Relaxed structures from a DFT study of Pt on Mo's site at the 1/2⟨111⟩ screw dislocation in Mo (Im-3m)

They can include metastable forms and reference structures, such as a clean host or a free molecule. Learned potentials proposed many of the starting structures, and made any amorphous part.

The defect in the dipole's cell (Mo692Pt), relaxed in PBEsol with the first 510 atoms held:
693
Lattice="26.8772 -24.396 1.3538 26.8772 24.396 -1.3538 0 0 8.1315" pbc="T T T"
Mo 27.551 21.079 -1.038
Mo 14.741 12.197 -0.55
Mo 18.612 9.994 -0.378
Mo 18.611 14.401 -0.379
Mo 18.619 5.584 -0.28
Mo 22.465 7.778 -0.258
Mo 26.304 9.98 -0.275
Mo 22.466 12.197 -0.3
Mo 26.304 14.414 -0.275
Mo 22.464 16.616 -0.258
Mo 30.125 16.645 -0.294
Mo 30.104 3.303 -0.164
Mo 26.291 5.543 -0.197
Mo 26.291 18.851 -0.195
Mo 30.104 21.093 -0.162
Mo 18.591 1.157 -0.052
Mo 9.552 3.385 -0.087
Mo 22.445 3.35 -0.132
Mo 26.25 1.105 -0.048
Mo 26.25 23.29 -0.046
Mo 9.573 7.785 0.066
Mo 33.864 -3.379 0.217
Mo 18.54 -3.298 0.217
Mo 37.721 -1.165 0.218
Mo 14.756 -1.093 0.219
Mo 46.767 -3.369 0.291
Mo 13.46 5.582 0.335
Mo 13.452 9.99 0.295
Mo 42.921 -1.168 0.367
Mo 4.481 -1.073 0.375
Mo 50.574 -1.123 0.409
Mo 46.715 1.072 0.525
Mo 8.275 1.167 0.533
Mo 17.328 7.789 0.514
Mo 17.321 12.197 0.467
Mo 37.745 -9.991 0.606
Mo 37.737 -5.582 0.565
Mo 4.43 3.369 0.609
Mo 21.183 9.991 0.593
Mo 25.027 12.197 0.622
Mo 21.183 14.403 0.593
Mo 28.854 14.42 0.602
Mo 13.476 1.164 0.683
Mo 17.332 3.379 0.684
Mo 28.844 5.531 0.683
Mo 21.181 5.573 0.682
Mo 25.023 7.767 0.661
Mo 25.022 16.627 0.661
Mo 21.18 18.821 0.681
Mo 28.843 18.864 0.685
Mo 41.624 -7.786 0.834
Mo 10.882 -3.336 0.824
Mo 28.804 1.088 0.845
Mo 24.998 3.333 0.777
Mo 8.274 5.585 0.841
Mo 24.997 21.062 0.779
Mo 24.946 -1.106 0.948
Mo 21.143 1.14 0.86
Mo 28.752 -3.35 1.032
Mo 41.644 -3.385 0.987
Mo 32.605 -1.158 0.952
Mo 17.288 -1.068 1.019
Mo 24.905 -18.852 1.096
Mo 45.495 -5.585 1.072
Mo 24.905 -5.544 1.097
Mo 21.092 -3.304 1.065
Mo 12.16 3.405 1.129
Mo 12.16 7.783 1.13
Mo 32.578 -18.811 1.182
Mo 28.732 -16.617 1.158
Mo 24.893 -14.415 1.175
Mo 28.731 -12.198 1.2
Mo 24.893 -9.98 1.175
Mo 21.071 -7.75 1.196
Mo 28.732 -7.779 1.159
Mo 32.578 -5.584 1.18
Mo 49.321 -3.351 1.222
Mo 7.031 -1.067 1.238
Mo 32.585 -14.402 1.279
Mo 32.585 -9.994 1.279
Mo 36.428 -3.385 1.264
Mo 45.468 -1.158 1.301
Mo 16.033 9.992 1.327
Mo 16.033 14.403 1.326
Mo 36.455 -12.198 1.45
Mo 36.449 -7.785 1.418
Mo 13.438 -3.337 1.432
Mo 3.176 1.141 1.397
Mo 49.269 1.088 1.41
Mo 16.046 5.584 1.418
Mo 19.9 7.787 1.502
Mo 23.747 9.985 1.53
Mo 19.897 12.197 1.456
Mo 27.58 12.197 1.513
Mo 23.747 14.409 1.53
Mo 19.899 16.607 1.502
Mo 31.394 18.871 1.538
Mo 40.328 -9.991 1.648
Mo 10.846 1.166 1.581
Mo 6.988 3.379 1.576
Mo 19.891 3.368 1.649
Mo 23.737 5.558 1.61
Mo 27.576 7.757 1.552
Mo 27.576 16.637 1.553
Mo 23.736 18.836 1.611
Mo 40.336 -5.583 1.687
Mo 31.358 1.073 1.729
Mo 16.045 1.166 1.726
Mo 27.551 3.316 1.671
Mo 27.551 21.079 1.672
Mo 27.5 -23.273 1.845
Mo 27.5 -1.123 1.845
Mo 23.697 1.122 1.766
Mo 23.645 -21.079 1.938
Mo 44.204 -7.79 1.866
Mo 23.645 -3.317 1.94
Mo 35.151 -1.167 1.885
Mo 19.838 -1.074 1.882
Mo 10.861 5.582 1.923
Mo 27.46 -18.837 2
Mo 27.46 -5.559 2.001
Mo 31.305 -3.369 1.962
Mo 44.208 -3.379 2.035
Mo 5.78 -3.297 2.04
Mo 40.35 -1.167 2.029
Mo 9.564 -1.092 2.039
Mo 23.621 -16.638 2.058
Mo 31.297 -16.608 2.109
Mo 27.449 -14.409 2.081
Mo 23.616 -12.198 2.098
Mo 27.449 -9.986 2.081
Mo 23.62 -7.758 2.059
Mo 31.297 -7.788 2.109
Mo 19.802 -5.525 2.075
Mo 15.989 -3.308 2.129
Mo 31.3 -12.198 2.155
Mo 35.15 -5.585 2.193
Mo 1.927 -1.089 2.201
Mo 48.02 -1.142 2.214
Mo 14.747 7.785 2.193
Mo 14.741 12.197 2.161
Mo 35.164 -14.403 2.285
Mo 35.163 -9.993 2.284
Mo 51.823 1.105 2.303
Mo 5.729 1.157 2.31
Mo 14.768 3.384 2.347
Mo 18.612 9.994 2.332
Mo 18.611 14.401 2.332
Mo 47.969 3.303 2.419
Mo 18.619 5.584 2.431
Mo 26.304 9.98 2.436
Mo 22.466 12.197 2.411
Mo 26.304 14.414 2.436
Mo 30.125 16.645 2.417
Mo 39.037 -12.198 2.483
Mo 39.036 -7.784 2.481
Mo 39.037 -3.406 2.482
Mo 12.159 -1.109 2.486
Mo 30.104 3.303 2.546
Mo 26.291 5.543 2.514
Mo 22.465 7.778 2.452
Mo 22.464 16.616 2.452
Mo 26.291 18.851 2.515
Mo 30.104 21.093 2.549
Mo 9.552 3.385 2.624
Mo 22.445 3.35 2.579
Mo 26.25 1.105 2.663
Mo 18.591 1.157 2.659
Mo 26.25 23.29 2.665
Mo 26.199 -21.062 2.832
Mo 42.922 -5.586 2.769
Mo 8.331 -3.307 2.838
Mo 26.198 -3.333 2.834
Mo 22.392 -1.089 2.766
Mo 30.053 -1.141 2.751
Mo 9.573 7.785 2.777
Mo 22.353 -18.865 2.926
Mo 30.016 -18.822 2.929
Mo 26.174 -16.628 2.949
Mo 26.174 -7.768 2.95
Mo 30.016 -5.574 2.929
Mo 22.352 -5.531 2.928
Mo 33.864 -3.379 2.928
Mo 18.54 -3.298 2.928
Mo 37.721 -1.165 2.929
Mo 14.756 -1.093 2.93
Mo 30.013 -14.404 3.018
Mo 26.17 -12.198 2.989
Mo 22.342 -9.975 3.01
Mo 30.013 -9.992 3.018
Mo 46.767 -3.369 3.001
Mo 13.46 5.582 3.046
Mo 13.452 9.99 3.005
Mo 33.869 -16.606 3.099
Mo 33.875 -12.198 3.144
Mo 33.869 -7.79 3.097
Mo 42.921 -1.168 3.078
Mo 4.481 -1.073 3.086
Mo 50.574 -1.123 3.12
Mo 46.715 1.072 3.236
Mo 8.275 1.167 3.243
Mo 17.328 7.789 3.224
Mo 17.321 12.197 3.178
Mo 37.745 -14.406 3.317
Mo 37.745 -9.991 3.316
Mo 37.737 -5.582 3.276
Mo 4.43 3.369 3.32
Mo 21.183 9.991 3.303
Mo 25.027 12.197 3.332
Mo 21.183 14.403 3.303
Mo 28.854 14.42 3.313
Mo 13.476 1.164 3.394
Mo 17.332 3.379 3.394
Mo 28.844 5.531 3.393
Mo 21.181 5.573 3.393
Mo 25.023 7.767 3.371
Mo 25.022 16.627 3.372
Mo 21.18 18.821 3.392
Mo 28.844 18.864 3.396
Mo 41.624 -7.786 3.545
Mo 10.882 -3.336 3.535
Mo 24.998 3.333 3.488
Mo 24.997 21.062 3.489
Mo 21.143 1.14 3.571
Mo 28.804 1.088 3.556
Mo 8.274 5.585 3.552
Mo 28.753 -21.045 3.743
Mo 28.752 -3.35 3.743
Mo 41.644 -3.385 3.697
Mo 32.605 -1.158 3.663
Mo 17.288 -1.068 3.73
Mo 24.946 -1.106 3.658
Mo 24.905 -18.852 3.806
Mo 45.495 -5.585 3.782
Mo 24.905 -5.544 3.808
Mo 21.092 -3.304 3.775
Mo 12.16 3.405 3.839
Mo 12.16 7.783 3.84
Mo 32.578 -18.811 3.893
Mo 28.732 -16.617 3.869
Mo 24.893 -14.415 3.885
Mo 28.731 -12.198 3.911
Mo 24.893 -9.98 3.886
Mo 21.071 -7.75 3.906
Mo 28.732 -7.779 3.869
Mo 32.578 -5.584 3.891
Mo 49.321 -3.351 3.932
Mo 7.031 -1.067 3.949
Mo 32.585 -14.402 3.989
Mo 32.585 -9.994 3.989
Mo 36.429 -3.385 3.975
Mo 45.468 -1.158 4.011
Mo 16.033 9.992 4.037
Mo 16.033 14.403 4.036
Mo 36.449 -7.785 4.129
Mo 13.438 -3.337 4.143
Mo 3.176 1.141 4.108
Mo 49.269 1.088 4.12
Mo 16.046 5.584 4.129
Mo 36.455 -12.198 4.161
Mo 19.9 7.787 4.213
Mo 23.747 9.985 4.24
Mo 19.897 12.197 4.166
Mo 27.58 12.197 4.223
Mo 23.747 14.409 4.24
Mo 19.899 16.607 4.212
Mo 31.394 18.871 4.248
Mo 10.846 1.166 4.292
Mo 6.988 3.379 4.286
Mo 23.737 5.558 4.321
Mo 27.576 7.757 4.262
Mo 27.576 16.637 4.264
Mo 23.736 18.836 4.321
Mo 40.328 -9.991 4.359
Mo 40.336 -5.583 4.398
Mo 31.358 1.073 4.439
Mo 16.045 1.166 4.437
Mo 27.551 3.316 4.381
Mo 19.891 3.368 4.359
Mo 27.551 21.079 4.383
Mo 23.697 1.122 4.476
Mo 27.5 -23.273 4.556
Mo 23.645 -21.079 4.649
Mo 44.204 -7.79 4.576
Mo 35.151 -1.167 4.596
Mo 19.838 -1.074 4.593
Mo 27.5 -1.123 4.556
Mo 10.861 5.582 4.634
Mo 27.46 -18.837 4.71
Mo 27.46 -5.559 4.711
Mo 31.305 -3.369 4.673
Mo 44.209 -3.379 4.746
Mo 23.645 -3.317 4.651
Mo 40.351 -1.167 4.739
Mo 9.564 -1.092 4.749
Mo 23.621 -16.638 4.768
Mo 31.297 -16.608 4.82
Mo 27.449 -14.409 4.792
Mo 23.616 -12.198 4.809
Mo 27.449 -9.986 4.792
Mo 23.62 -7.758 4.77
Mo 31.297 -7.788 4.819
Mo 19.802 -5.525 4.785
Mo 5.78 -3.298 4.751
Mo 15.989 -3.308 4.839
Mo 31.3 -12.198 4.865
Mo 35.15 -5.585 4.903
Mo 1.927 -1.089 4.911
Mo 48.02 -1.142 4.924
Mo 14.747 7.785 4.903
Mo 14.741 12.197 4.871
Mo 35.164 -14.403 4.996
Mo 35.163 -9.993 4.995
Mo 51.823 1.105 5.013
Mo 5.729 1.157 5.021
Mo 18.612 9.994 5.043
Mo 18.611 14.401 5.042
Mo 47.969 3.303 5.129
Mo 14.768 3.384 5.058
Mo 18.619 5.584 5.141
Mo 26.304 9.98 5.146
Mo 22.466 12.197 5.121
Mo 26.304 14.414 5.146
Mo 30.125 16.645 5.127
Mo 39.037 -12.198 5.193
Mo 39.036 -7.784 5.192
Mo 39.037 -3.406 5.193
Mo 12.159 -1.109 5.196
Mo 26.291 5.543 5.224
Mo 22.465 7.778 5.163
Mo 22.464 16.616 5.163
Mo 26.291 18.851 5.226
Mo 30.104 3.303 5.257
Mo 9.552 3.385 5.334
Mo 22.445 3.35 5.289
Mo 30.104 21.093 5.259
Mo 26.25 1.105 5.373
Mo 18.591 1.157 5.369
Mo 26.25 23.29 5.375
Mo 26.199 -21.062 5.543
Mo 42.922 -5.586 5.48
Mo 8.331 -3.307 5.549
Mo 26.198 -3.333 5.544
Mo 22.392 -1.089 5.476
Mo 30.053 -1.141 5.462
Mo 9.573 7.785 5.487
Mo 22.353 -18.865 5.636
Mo 30.016 -18.822 5.64
Mo 30.016 -5.574 5.639
Mo 22.352 -5.531 5.639
Mo 33.864 -3.379 5.638
Mo 18.54 -3.298 5.638
Mo 37.721 -1.164 5.639
Mo 14.756 -1.093 5.64
Mo 26.174 -16.628 5.66
Mo 30.013 -14.404 5.729
Mo 26.17 -12.198 5.7
Mo 22.342 -9.975 5.72
Mo 30.013 -9.992 5.729
Mo 26.174 -7.768 5.661
Mo 46.767 -3.369 5.712
Mo 13.452 9.99 5.716
Mo 33.869 -16.606 5.809
Mo 33.869 -7.79 5.808
Mo 42.921 -1.168 5.788
Mo 4.481 -1.073 5.796
Mo 50.574 -1.123 5.83
Mo 13.46 5.582 5.756
Mo 33.875 -12.198 5.854
Mo 46.715 1.072 5.946
Mo 17.328 7.789 5.935
Mo 17.321 12.197 5.888
Mo 37.745 -14.406 6.027
Mo 37.745 -9.991 6.027
Mo 37.737 -5.582 5.986
Mo 8.275 1.167 5.954
Mo 4.43 3.369 6.03
Mo 21.183 9.991 6.014
Mo 25.027 12.197 6.043
Mo 21.183 14.403 6.014
Mo 28.854 14.42 6.024
Mo 13.476 1.164 6.105
Mo 17.332 3.379 6.105
Mo 28.844 5.531 6.104
Mo 21.181 5.573 6.103
Mo 25.023 7.767 6.082
Mo 25.022 16.627 6.083
Mo 21.18 18.821 6.103
Mo 28.844 18.864 6.107
Mo 10.882 -3.336 6.245
Mo 24.998 3.333 6.198
Mo 24.997 21.062 6.2
Mo 41.624 -7.786 6.255
Mo 21.143 1.14 6.281
Mo 28.804 1.088 6.266
Mo 8.274 5.585 6.262
Mo 41.644 -3.385 6.408
Mo 32.605 -1.158 6.374
Mo 17.288 -1.068 6.44
Mo 24.946 -1.106 6.369
Mo 28.753 -21.045 6.454
Mo 24.905 -18.852 6.517
Mo 45.495 -5.585 6.493
Mo 24.905 -5.544 6.518
Mo 28.752 -3.35 6.453
Mo 21.092 -3.304 6.486
Mo 32.578 -18.811 6.603
Mo 28.732 -16.617 6.579
Mo 24.893 -14.415 6.596
Mo 28.731 -12.198 6.621
Mo 24.893 -9.98 6.596
Mo 21.071 -7.75 6.617
Mo 28.732 -7.779 6.58
Mo 32.578 -5.584 6.601
Mo 49.321 -3.351 6.643
Mo 12.16 3.405 6.55
Mo 12.16 7.783 6.551
Mo 32.585 -14.402 6.7
Mo 32.585 -9.994 6.7
Mo 36.428 -3.385 6.685
Mo 45.468 -1.158 6.722
Mo 7.031 -1.067 6.659
Mo 16.033 9.992 6.748
Mo 16.033 14.403 6.747
Mo 36.449 -7.785 6.839
Mo 3.176 1.141 6.819
Mo 49.269 1.088 6.83
Mo 16.046 5.584 6.839
Mo 36.455 -12.198 6.871
Mo 13.438 -3.337 6.854
Mo 19.9 7.787 6.924
Mo 19.897 12.197 6.877
Mo 27.58 12.197 6.934
Mo 19.899 16.607 6.923
Mo 10.846 1.166 7.003
Mo 6.988 3.379 6.997
Mo 23.737 5.558 7.032
Mo 27.576 7.757 6.973
Mo 23.747 9.985 6.951
Mo 23.747 14.409 6.951
Mo 27.576 16.637 6.974
Mo 23.736 18.836 7.032
Mo 31.394 18.871 6.959
Mo 40.328 -9.991 7.069
Mo 40.336 -5.583 7.108
Mo 31.358 1.073 7.149
Mo 16.045 1.166 7.148
Mo 27.551 3.316 7.092
Mo 19.891 3.368 7.07
Mo 23.697 1.122 7.187
Mo 27.5 -23.273 7.266
Mo 44.204 -7.79 7.287
Mo 35.152 -1.167 7.306
Mo 19.838 -1.074 7.304
Mo 27.5 -1.123 7.266
Mo 10.861 5.582 7.345
Mo 23.645 -21.079 7.359
Mo 27.46 -18.837 7.421
Mo 27.46 -5.559 7.421
Mo 31.305 -3.369 7.383
Mo 23.645 -3.317 7.361
Mo 40.351 -1.167 7.449
Mo 23.621 -16.638 7.479
Mo 31.297 -16.608 7.53
Mo 27.449 -14.409 7.502
Mo 23.616 -12.198 7.519
Mo 27.449 -9.986 7.502
Mo 23.62 -7.758 7.48
Mo 31.297 -7.788 7.529
Mo 19.802 -5.525 7.496
Mo 44.209 -3.379 7.457
Mo 5.78 -3.297 7.462
Mo 15.989 -3.308 7.55
Mo 9.564 -1.092 7.46
Mo 31.3 -12.198 7.575
Mo 35.15 -5.585 7.614
Mo 1.927 -1.089 7.622
Mo 48.02 -1.142 7.634
Mo 14.747 7.785 7.614
Mo 35.164 -14.403 7.705
Mo 35.163 -9.993 7.705
Mo 51.823 1.105 7.724
Mo 5.729 1.157 7.732
Mo 47.969 3.303 7.84
Mo 14.768 3.384 7.769
Mo 39.037 -12.198 7.903
Mo 39.036 -7.784 7.902
Mo 39.037 -3.406 7.904
Mo 12.159 -1.109 7.907
Mo 42.922 -5.586 8.191
Mo 22.392 -1.089 8.187
Mo 30.053 -1.141 8.172
Mo 26.199 -21.062 8.253
Mo 22.353 -18.865 8.346
Mo 30.016 -5.574 8.349
Mo 22.352 -5.531 8.349
Mo 8.33 -3.307 8.26
Mo 26.198 -3.333 8.254
Mo 30.016 -18.822 8.35
Mo 26.174 -16.628 8.37
Mo 30.013 -14.404 8.439
Mo 26.17 -12.198 8.41
Mo 22.342 -9.975 8.43
Mo 30.013 -9.992 8.439
Mo 26.174 -7.768 8.371
Mo 33.869 -16.606 8.519
Mo 33.869 -7.79 8.518
Mo 33.875 -12.198 8.564
Mo 37.745 -14.406 8.737
Mo 28.753 -21.045 9.164
Mo 37.721 12.225 -0.59
Mo 33.932 9.976 -0.434
Mo 33.944 14.418 -0.441
Mo 30.125 7.749 -0.294
Mo 30.127 12.198 -0.335
Mo 44.129 5.527 -0.1
Mo 40.313 3.342 0.074
Mo 40.28 7.827 0.108
Mo 40.283 12.142 0.124
Mo 36.479 5.531 0.423
Mo 36.495 9.981 0.351
Mo 36.479 14.427 0.361
Mo 14.706 -5.546 0.491
Mo 32.668 7.75 0.543
Mo 32.668 12.198 0.501
Mo 32.672 16.647 0.54
Mo 28.853 9.975 0.603
Mo 10.888 -7.776 0.749
Mo 36.441 1.092 0.683
Mo 32.657 3.296 0.686
Mo 46.68 5.525 0.717
Mo 42.864 3.309 0.77
Mo 42.856 7.757 0.911
Mo 7.067 -5.528 0.997
Mo 39.035 1.11 1.126
Mo 39.034 5.564 1.127
Mo 21.075 -16.647 1.192
Mo 21.072 -12.197 1.236
Mo 39.013 9.986 1.167
Mo 17.275 -14.42 1.341
Mo 17.251 -9.977 1.341
Mo 17.252 -5.529 1.259
Mo 35.21 7.758 1.348
Mo 35.209 12.197 1.315
Mo 35.219 16.635 1.341
Mo 13.432 -7.776 1.504
Mo 35.21 3.311 1.489
Mo 31.395 5.523 1.538
Mo 31.396 9.973 1.451
Mo 31.401 14.423 1.451
Mo 41.63 1.092 1.57
Mo 45.416 3.297 1.569
Mo 9.613 -5.545 1.764
Mo 41.573 5.564 1.831
Mo 41.585 9.98 1.887
Mo 37.758 7.771 2.121
Mo 37.758 12.196 2.105
Mo 19.799 -14.423 2.16
Mo 19.796 -9.974 2.161
Mo 37.76 3.338 2.182
Mo 15.98 -12.198 2.299
Mo 15.978 -7.761 2.274
Mo 33.952 9.976 2.269
Mo 33.944 14.42 2.271
Mo 44.164 1.068 2.372
Mo 33.944 5.526 2.356
Mo 30.124 7.749 2.417
Mo 30.126 12.199 2.375
Mo 12.158 -9.994 2.481
Mo 12.159 -5.557 2.482
Mo 33.91 1.068 2.592
Mo 44.13 5.526 2.609
Mo 40.315 3.338 2.782
Mo 40.316 7.77 2.846
Mo 22.343 -14.42 3.007
Mo 18.528 -16.648 3.067
Mo 18.527 -12.197 3.111
Mo 18.525 -7.751 3.071
Mo 36.5 5.565 3.136
Mo 36.49 9.981 3.079
Mo 36.499 14.395 3.075
Mo 14.697 -10.002 3.246
Mo 14.705 -5.545 3.201
Mo 32.669 12.199 3.21
Mo 32.669 7.748 3.252
Mo 28.854 9.975 3.314
Mo 32.672 16.646 3.251
Mo 36.443 1.093 3.394
Mo 32.657 3.297 3.396
Mo 46.68 5.523 3.427
Mo 10.887 -7.772 3.462
Mo 42.863 3.31 3.477
Mo 42.864 7.758 3.619
Mo 7.068 -5.529 3.707
Mo 39.04 1.11 3.834
Mo 39.039 5.564 3.84
Mo 39.063 9.984 3.799
Mo 21.073 -16.647 3.903
Mo 21.07 -12.197 3.946
Mo 17.252 -5.53 3.969
Mo 35.216 12.198 4.022
Mo 35.219 16.636 4.048
Mo 17.245 -14.42 4.051
Mo 17.252 -9.976 4.051
Mo 35.218 7.758 4.056
Mo 13.439 -12.2 4.215
Mo 13.432 -7.773 4.214
Mo 35.21 3.309 4.195
Mo 31.394 5.524 4.248
Mo 31.398 9.973 4.16
Mo 31.401 14.422 4.161
Mo 41.633 1.091 4.28
Mo 45.416 3.296 4.279
Mo 9.615 -5.545 4.475
Mo 41.594 5.53 4.543
Mo 41.579 9.981 4.615
Mo 37.791 12.141 4.843
Mo 19.801 -14.423 4.869
Mo 19.796 -9.972 4.871
Mo 37.761 3.342 4.89
Mo 37.793 7.828 4.858
Mo 15.988 -12.199 5.006
Mo 15.977 -7.762 4.981
Mo 33.922 9.976 4.979
Mo 33.945 14.42 4.98
Mo 44.165 1.067 5.082
Mo 33.945 5.526 5.066
Mo 30.122 7.749 5.127
Mo 30.124 12.198 5.085
Mo 12.161 -9.995 5.193
Mo 12.162 -5.558 5.193
Mo 33.91 1.067 5.302
Mo 44.131 5.528 5.321
Mo 40.315 3.342 5.495
Mo 40.356 7.742 5.541
Mo 22.344 -14.42 5.717
Mo 18.529 -16.646 5.777
Mo 18.528 -12.198 5.821
Mo 18.524 -7.75 5.782
Mo 36.491 5.55 5.834
Mo 36.419 9.983 5.781
Mo 36.49 14.408 5.773
Mo 14.707 -5.545 5.912
Mo 32.671 12.198 5.92
Mo 14.717 -9.97 5.96
Mo 32.67 7.749 5.962
Mo 28.853 9.975 6.024
Mo 32.672 16.646 5.961
Mo 36.442 1.092 6.105
Mo 32.657 3.297 6.106
Mo 46.681 5.524 6.138
Mo 10.888 -7.776 6.172
Mo 42.866 3.305 6.191
Mo 42.867 7.756 6.332
Mo 7.067 -5.529 6.418
Mo 39.038 1.112 6.545
Mo 39.036 5.567 6.549
Pt 39.035 9.98 6.548
Mo 21.072 -16.646 6.613
Mo 21.069 -12.197 6.657
Mo 17.253 -5.528 6.68
Mo 35.207 12.199 6.733
Mo 17.264 -14.42 6.754
Mo 17.253 -9.979 6.763
Mo 35.207 7.756 6.766
Mo 35.218 16.639 6.758
Mo 13.476 -12.171 6.911
Mo 13.432 -7.777 6.926
Mo 35.207 3.306 6.906
Mo 31.395 9.973 6.872
Mo 31.4 14.423 6.872
Mo 41.632 1.091 6.991
Mo 45.417 3.297 6.99
Mo 31.394 5.524 6.959
Mo 9.615 -5.545 7.185
Mo 41.583 5.55 7.264
Mo 41.655 9.982 7.317
Mo 19.802 -14.423 7.58
Mo 19.797 -9.973 7.582
Mo 37.759 3.342 7.601
Mo 37.718 7.743 7.558
Mo 15.99 -12.197 7.719
Mo 15.979 -7.758 7.695
Mo 44.164 1.067 7.793
Mo 33.943 5.528 7.776
Mo 12.16 -9.998 7.903
Mo 12.16 -5.558 7.904
Mo 33.909 1.067 8.014
Mo 22.344 -14.42 8.428
Mo 18.526 -16.647 8.489
Mo 18.526 -12.198 8.533
Mo 18.524 -7.751 8.493
Mo 14.707 -9.988 8.679
